Relaxed structures: amorphous As27Ge18Se42.9Te12.1

A learned potential made each cell by melting and quenching, and set its density. DFT then relaxed only the atoms.

A cell of the glass (As22Ge15Se35Te10), relaxed in r2SCAN-D3:
82
Lattice="13.68 0 0 0 13.68 0 0 0 13.68" pbc="T T T"
Ge 8.205 3.967 0.266
Se 3.304 11.907 0.544
Te 9.903 2.02 0.764
Se 13.386 0.047 1.013
Te 3.22 7.377 1.021
Ge 4.944 5.479 1.176
Ge 12.24 11.657 1.196
Se 12.086 8.325 1.28
As 2.087 3.523 1.542
Te 7.066 12.376 1.506
As 1.125 5.835 1.561
As 9.04 10.585 1.667
Te 7.456 6.002 1.799
As 0.136 9.885 1.833
Se 5.528 2.082 1.956
Se 11.201 5.077 2.217
As 4.177 3.845 2.836
Se 6.129 9.148 2.953
Se 10.6 11.841 3.12
Se 0.79 2.396 3.212
Ge 12.014 6.981 3.246
Ge 10.983 3.087 3.798
As 6.225 12.808 3.919
Te 0.802 6.566 4.072
Se 0.062 10.283 4.209
Ge 6.712 4.661 4.439
As 4.835 7.665 4.412
Se 8.377 0.028 4.675
Te 10.222 8.018 4.818
Ge 11.482 10.278 4.864
As 6.568 10.513 4.902
Se 11.582 0.563 4.982
As 1.233 3.475 5.315
Se 9.026 3.966 5.427
Se 6.552 6.684 5.829
Te 4.152 9.82 5.751
Te 12.432 4.194 5.896
Ge 8.042 1.872 6.119
Se 5.727 2.428 6.271
As 0.984 1.288 6.549
As 12.262 1.597 6.931
Se 11.515 11.35 6.968
As 12.713 7.775 7.588
Se 1.435 8.017 7.945
Se 8.938 1.403 8.267
Ge 5.712 3.388 8.505
Se 3.765 4.695 8.522
As 11.37 9.571 8.65
Se 1.425 2.345 8.689
Te 2.41 12.09 8.681
As 7.065 13.62 8.721
As 4.674 6.933 8.788
Se 7.627 4.676 9.066
Se 5.309 10.514 9.052
Se 10.855 4.566 9.174
Ge 12.41 6.317 9.544
Se 8.193 8.252 9.699
Ge 13.407 10.832 9.745
Se 12.49 13.15 9.742
Ge 1.008 0.306 9.794
Se 5.534 1.468 9.914
As 1.767 8.824 10.193
As 6.585 6.459 10.336
As 4.251 12.138 10.533
As 0.71 5.334 10.648
Ge 7.036 10.143 10.578
Te 8.38 12.405 10.662
Se 3.639 7.336 10.908
Se 11.811 7.766 11.377
Ge 10.875 3.991 11.472
Se 2.093 0.734 11.856
Se 9.981 1.805 11.884
As 0.496 7.462 11.898
Se 13.147 3.983 12.204
As 3.699 10.381 12.334
Se 0.106 10.804 12.395
Se 9.343 5.487 12.512
Se 6.035 9.754 12.728
Se 4.776 4.337 12.76
Ge 1.273 12.673 13.231
As 6.227 2.571 13.328
Se 10.352 11.3 13.433

A cell of the glass (As22Ge14Se35Te10), relaxed in r2SCAN-D3:
81
Lattice="13.6315 0 0 0 13.6315 0 0 0 13.6315" pbc="T T T"
Se 10.984 5.772 0.046
Se 3.385 7.267 0.532
Te 7.272 6.377 1.304
Te 12.224 11.195 1.421
Te 9.902 9.892 1.949
Se 0.651 1.158 2.095
Se 5.997 10.064 2.079
Se 0.017 7.402 2.167
Ge 3.905 8.884 2.185
Se 9.989 3.699 2.421
Se 2.314 10.632 2.414
Te 4.651 0.248 2.518
Se 3.193 4.095 2.528
Ge 0.162 9.664 2.848
Ge 2.686 1.84 3.05
As 11.821 6.555 3.501
As 12.334 1.489 3.58
Se 6.429 3.382 3.693
As 13.595 4.792 3.879
Se 8.911 11.233 3.879
Ge 8.767 3.155 4.183
Se 4.356 7.676 4.21
Ge 6.263 9.099 4.263
Se 8.237 7.606 4.552
As 5.64 1.283 4.737
Ge 3.967 4.499 4.838
Se 12.491 13.031 4.796
Se 13.399 9.758 5.189
Se 13.006 2.967 5.374
Se 9.042 1.128 5.469
Te 1.473 6.159 5.508
As 11.794 8.046 5.552
Te 3.168 1.901 5.662
Ge 9.128 9.865 5.955
Se 9.548 4.52 6.228
Te 6.355 10.655 6.376
Ge 7.848 6.268 6.543
As 12.038 0.162 7.019
As 13.05 6.543 7.168
Ge 8.605 2.537 7.34
Se 3.022 8.838 7.251
As 5.809 5.337 7.534
Ge 5.371 8.278 7.479
Se 6.3 2.934 7.737
Se 10.431 12.038 7.751
Te 0.604 12.83 8.002
Se 8.684 7.52 8.354
Se 6.889 13.346 8.422
Se 13.621 8.457 8.522
Se 0.693 4.188 8.885
Se 3.536 11.836 8.989
Se 9.847 1.996 9.27
As 2.28 7.959 9.271
Ge 9.097 13.344 9.251
As 1.902 2.24 9.598
Ge 6.923 6.357 9.567
Se 11.014 5.619 9.882
Se 5.47 8.206 9.936
As 13.533 0.865 9.999
As 5.245 0.209 10.371
As 11.125 7.928 10.594
As 2.756 10.369 10.567
Se 4.425 3.924 10.739
Ge 13.022 4.663 10.862
As 6.001 11.575 10.999
As 7.715 4.783 11.311
Se 9.531 12.332 11.334
Se 9.061 8.463 11.817
Te 0.518 10.899 11.767
As 2.354 3.062 11.881
Se 0.544 6.463 11.968
Se 6.764 1.184 12.067
As 0.452 13.497 12.209
Se 12.92 2.843 12.276
Se 4.236 10.782 12.455
Te 2.982 0.554 12.606
As 5.655 4.653 12.696
As 7.531 12.672 12.717
As 12.258 7.639 12.777
Ge 8.838 6.361 12.879
As 5.536 7.144 13.082

A cell of the glass (As22Ge15Se35Te10), relaxed in r2SCAN-D3:
82
Lattice="13.68 0 0 0 13.68 0 0 0 13.68" pbc="T T T"
Se 0.063 8.12 0.211
Se 2.388 4.678 0.331
Ge 8.46 7.96 0.485
Se 2.704 10.49 0.501
Se 10.389 0.949 0.957
Se 5.233 6.954 0.964
Se 12.516 11.62 1.066
Se 7.21 3.063 1.152
Ge 12.952 1.18 1.334
Se 12.969 3.574 1.264
Ge 0.596 10.047 1.471
As 8.758 11.209 1.526
Ge 9.611 3.476 1.601
As 6.944 9.545 1.606
As 2.583 3.039 2.125
Se 9.274 6.735 2.345
Se 7.447 12.864 2.696
Se 2.648 13.065 2.681
Ge 9.458 0.35 3.098
Ge 4.764 6.028 3.097
As 10.341 10.224 3.281
Ge 0.262 0.019 3.458
As 4.609 3.643 3.533
Ge 7.713 8.161 3.533
As 1.06 4.08 3.822
Se 0.609 9.84 3.791
Se 2.681 6.763 3.858
Se 9.146 2.343 4.344
Te 11.001 12.45 4.435
As 2.174 11.65 4.525
Se 4.333 10.57 4.743
Se 0.291 2.027 4.85
Se 6.253 6.855 4.806
Se 8.836 9.56 5.046
As 3.031 4.696 5.222
As 7.57 1.11 5.706
Se 6.889 3.107 6.799
Te 3.312 1.729 6.859
Se 12.499 7 7.041
Ge 3.959 9.926 7.004
Se 9.155 0.221 7.312
Te 2.878 7.566 7.256
As 13.17 9.167 7.814
Se 2.454 11.565 7.934
Se 9.778 2.398 8.135
Se 6.072 9.936 8.112
As 5.792 13.288 8.242
As 5.377 2.087 8.404
Se 13.589 3.41 8.511
Se 12.933 13.47 8.832
Ge 12.607 5.552 8.953
As 6.014 7.739 9.039
Te 9.455 9.179 9.006
Ge 11.892 1.87 9.124
As 2.308 0.916 9.156
Te 10.015 5.447 9.23
Ge 1.31 8.269 9.204
As 10.997 11.977 9.355
As 3.809 12.66 9.621
As 11.893 9.714 9.885
Te 7.57 13.133 10.214
Se 0.423 6.472 10.525
Se 2.051 9.757 10.895
Te 3.166 2.558 11.066
Se 7.234 3.384 11.065
Ge 9.539 3.84 11.191
Se 4.188 5.946 11.179
As 5.187 8.121 11.265
Ge 8.575 9.376 11.432
Se 11.264 2.16 11.51
Se 10.65 12.381 11.706
Te 6.714 11.222 11.948
Se 7.494 7.23 11.987
As 12.931 11.895 12.391
Te 0.338 0.59 12.649
Ge 12.581 4.203 12.588
Te 4.619 1.121 12.867
As 7.256 1.724 12.861
As 2.279 8.423 12.951
Se 10.281 9.071 13.086
Se 10.187 4.983 13.178
As 4.684 4.927 13.364

A cell of the glass (As22Ge15Se35Te10), relaxed in r2SCAN-D3:
82
Lattice="13.68 0 0 0 13.68 0 0 0 13.68" pbc="T T T"
Se 3.397 12.988 0.36
As 7.935 0.734 0.507
Se 7.613 12.048 0.67
Te 1.181 3.223 1.203
As 11.047 12.745 1.457
Se 9.347 9.136 1.767
As 3.544 2.539 1.947
Te 13.586 13.19 1.926
Se 3.161 6.368 2.083
As 4.886 4.673 2.296
Se 13.118 9.343 2.265
Te 4.891 9.589 2.465
Ge 11.08 10.519 2.55
Se 11.149 5.802 2.613
Ge 6.449 11.59 2.692
Te 7.057 1.558 2.863
Se 5.19 13.57 3.194
As 0.723 11.036 3.259
Se 11.67 2.296 3.414
Ge 9.616 7.475 3.444
As 9.994 4.051 3.759
Te 7.411 6.273 3.865
Ge 5.112 7.785 4.514
Se 7.813 11.403 4.617
As 10.913 10.691 5.051
Se 10.762 8.292 5.393
Se 13.234 11.229 5.382
Se 3.914 4.405 5.583
As 5.669 11.205 5.715
Ge 11.65 1.984 5.769
Se 10.113 0.167 6.033
Te 2.059 8.232 5.951
Te 10.65 4.328 6.36
Te 0.257 1.091 6.626
Se 5.951 9.022 6.623
As 5.565 1.175 6.682
Se 0.28 4.897 6.84
Ge 2.436 5.858 6.796
As 7.799 2.449 6.886
Se 2.753 11.374 7.436
Se 7.094 4.616 7.737
Ge 4.782 4.151 7.782
Te 6.433 12.64 7.846
Ge 3.57 9.033 8.075
As 0.759 3.03 8.298
As 9.808 13.243 8.363
Se 4.402 1.955 8.629
As 8.76 7.714 8.725
Se 10.814 8.932 8.821
Ge 0.592 11.174 8.839
Se 3.563 5.807 8.937
Ge 3.891 12.711 9.243
Te 8.533 1.689 9.266
Se 11.948 0.003 9.444
As 12.214 3.226 9.481
Se 0.894 8.746 9.714
Se 12.916 5.556 9.819
As 9.252 5.868 10.335
Se 7.283 8.684 10.382
Se 1.267 12.865 10.606
Se 4.537 10.943 10.858
As 6.909 6.39 11.094
As 11.383 9.29 11.103
As 10.936 0.59 11.563
Se 3.07 2.517 11.606
As 12.816 2.261 11.749
Se 9.832 10.964 11.815
Ge 1.553 8.447 11.945
Ge 12.303 5.821 12.052
Se 10.271 7.246 12.098
Se 3.8 7.698 12.057
Ge 2.741 11.786 12.116
Se 6.367 1.364 12.503
As 1.742 4.259 12.573
As 11.735 12.175 12.775
Se 11.557 3.855 13.123
Ge 3.487 5.811 13.44
Se 0.163 7.035 13.378
Se 1.394 10.301 13.368
Ge 4.164 1.49 13.46
Se 7.098 6.595 13.49
As 5.644 4.659 13.618

A cell of the glass (As22Ge14Se34Te9), relaxed in r2SCAN-D3:
79
Lattice="13.501 0 0 0 13.501 0 0 0 13.501" pbc="T T T"
Ge 5.164 9.646 0.007
As 5.484 2.405 1.011
Se 9.791 11.854 1.04
As 2.184 4.134 1.089
As 3.103 1.78 1.218
Se 9.271 1.837 1.181
Ge 11.222 6.93 1.259
Te 9.133 8.366 1.519
Se 13.446 3.392 1.594
As 1.855 9.774 1.884
Se 2.795 11.986 2.089
Se 5.858 9.273 2.235
Se 13.334 7.155 2.394
Se 10.553 5.05 2.549
Ge 9.008 13.456 2.612
As 5.734 5.755 2.769
Ge 3.711 8.772 3.147
As 5.26 3.391 3.295
As 12.824 4.964 3.313
Se 6.756 13.048 3.396
Se 3.558 6.472 3.603
As 7.552 3.184 4.203
Se 10.941 9.999 4.211
Ge 2.672 11.858 4.461
Se 10.002 0.278 4.741
Se 0.314 12.053 4.898
Te 7.219 5.665 4.958
As 0.799 2.098 5.136
Se 3.674 9.876 5.258
Ge 7.781 0.004 5.504
Se 2.311 3.914 5.516
Te 3.814 0.353 5.621
Se 0.192 7.977 5.902
Ge 12.57 10.113 5.856
As 7.222 9.665 6.039
Se 12.27 2.961 6.123
Se 6.971 2.107 6.299
Te 9.611 8.464 6.423
As 1.46 0.416 6.872
Se 7.451 11.818 7.181
As 3.886 7.518 7.403
As 12.064 0.959 7.469
Ge 2.297 4.345 7.842
Se 12.173 10.865 8.123
Ge 0.44 7.732 8.261
Te 6.195 8.675 8.3
Se 10.745 4.907 8.357
Se 4.383 5.332 8.449
As 8.61 6.04 8.387
Se 2.042 2.045 8.777
Se 0.446 5.396 8.838
Te 9.793 0.94 8.908
Se 2.552 8.685 9.013
As 9.289 8.273 9.082
Se 5.482 1.294 9.326
Ge 11.841 8.773 9.266
As 13.078 2.072 9.432
As 4.883 12.515 9.643
Ge 9.901 3.343 9.935
Te 7.69 4.431 10.601
Se 13.073 0.14 10.821
As 6.907 12 11.088
Te 7.384 1.162 11.174
Ge 3.829 3.689 11.351
As 12.175 9.356 11.653
Se 10.029 10.435 11.674
Se 6.405 8.602 11.868
Ge 3.77 12.74 11.852
Se 11.185 3.287 12.033
Se 1.979 11.169 12.073
Te 11.848 6.747 12.183
Se 2.796 1.4 12.344
Se 1.697 4.499 12.281
Ge 8.912 8.204 12.304
As 11.991 1.16 12.749
As 9.658 0.181 12.944
As 2.732 9.173 13.154
Se 5.202 4.451 13.299
Se 5.676 12.099 13.27

A cell of the glass (As22Ge15Se35Te10), relaxed in r2SCAN-D3:
82
Lattice="13.68 0 0 0 13.68 0 0 0 13.68" pbc="T T T"
Se 7.202 10.084 0.12
Se 11.466 0.717 0.16
As 0.942 2.353 0.403
As 3.427 2.879 0.5
Te 11.107 6.581 0.627
Se 10.913 10.62 1.009
Ge 5.082 10.767 0.994
Se 4.488 13.107 1.108
Te 7.376 6.27 1.227
As 3.915 6.988 1.278
Ge 6.406 0.724 1.578
Se 0.387 4.323 1.747
Se 0.836 12.194 1.683
Te 1.486 7.924 1.854
Ge 10.199 8.613 2.13
As 7.724 8.729 2.051
Ge 10.231 0.753 2.178
Se 8.243 12.985 2.164
Ge 2.584 3.816 2.582
Ge 12.434 11.527 2.591
Se 9.85 2.901 2.997
Se 4.954 9.711 3.142
Se 6.06 2.356 3.457
Te 4.141 5.656 3.513
As 2.719 9.208 3.807
Ge 1.494 11.309 3.818
Se 11.497 13.33 3.806
Se 2.08 1.968 4.003
Te 11.393 5.928 4.414
Se 13.113 10.15 4.396
As 10.741 8.339 4.499
Ge 8.246 2.694 4.845
Ge 7.283 12.925 4.797
Ge 4.214 1.552 4.966
Se 4.518 12.896 5.262
Ge 9.131 5.022 5.538
Se 7.351 6.663 5.493
Te 8.314 10.53 5.483
Te 1.954 12.717 5.923
Se 8.724 0.702 6.044
Se 4.129 2.686 7.012
Se 11.993 13.068 7.1
Se 2.25 9.113 7.351
Ge 6.541 3.133 7.477
As 4.011 6.288 7.514
Ge 7.715 6.517 7.826
As 4.555 8.704 7.83
Se 9.461 4.91 7.95
Te 0.25 5.171 8.002
As 7.459 10.542 7.977
As 13.036 7.633 8.111
As 11.222 11.106 8.228
Se 0.984 1.407 8.541
Se 5.83 5.344 8.872
Se 8.488 8.486 8.867
As 12.431 0.627 9.117
Se 9.134 11.775 9.176
Se 7.077 1.692 9.423
As 2.387 5.925 9.378
As 1.394 8.258 9.441
As 5.059 0.408 9.509
Se 2.413 11.863 9.963
As 11.794 6.866 10.101
Se 4.637 8.659 10.24
Te 12.669 12.052 10.494
Ge 1.69 1.376 10.799
Se 3.949 2.127 10.801
Ge 4.255 10.9 11.067
Se 6.059 12.437 11.085
Se 11.189 9.018 11.173
Se 10.964 3.841 11.448
As 8.679 4.653 11.59
Se 13.641 6.564 11.662
Se 0.464 3.132 11.856
As 1.347 12.929 11.853
As 10.033 1.673 12.095
As 8.908 6.837 12.863
As 12.682 8.409 12.919
Te 3.592 5.199 13.045
Se 6.641 1.843 13.197
Se 3.389 10.077 13.173
As 8.641 3.108 13.521
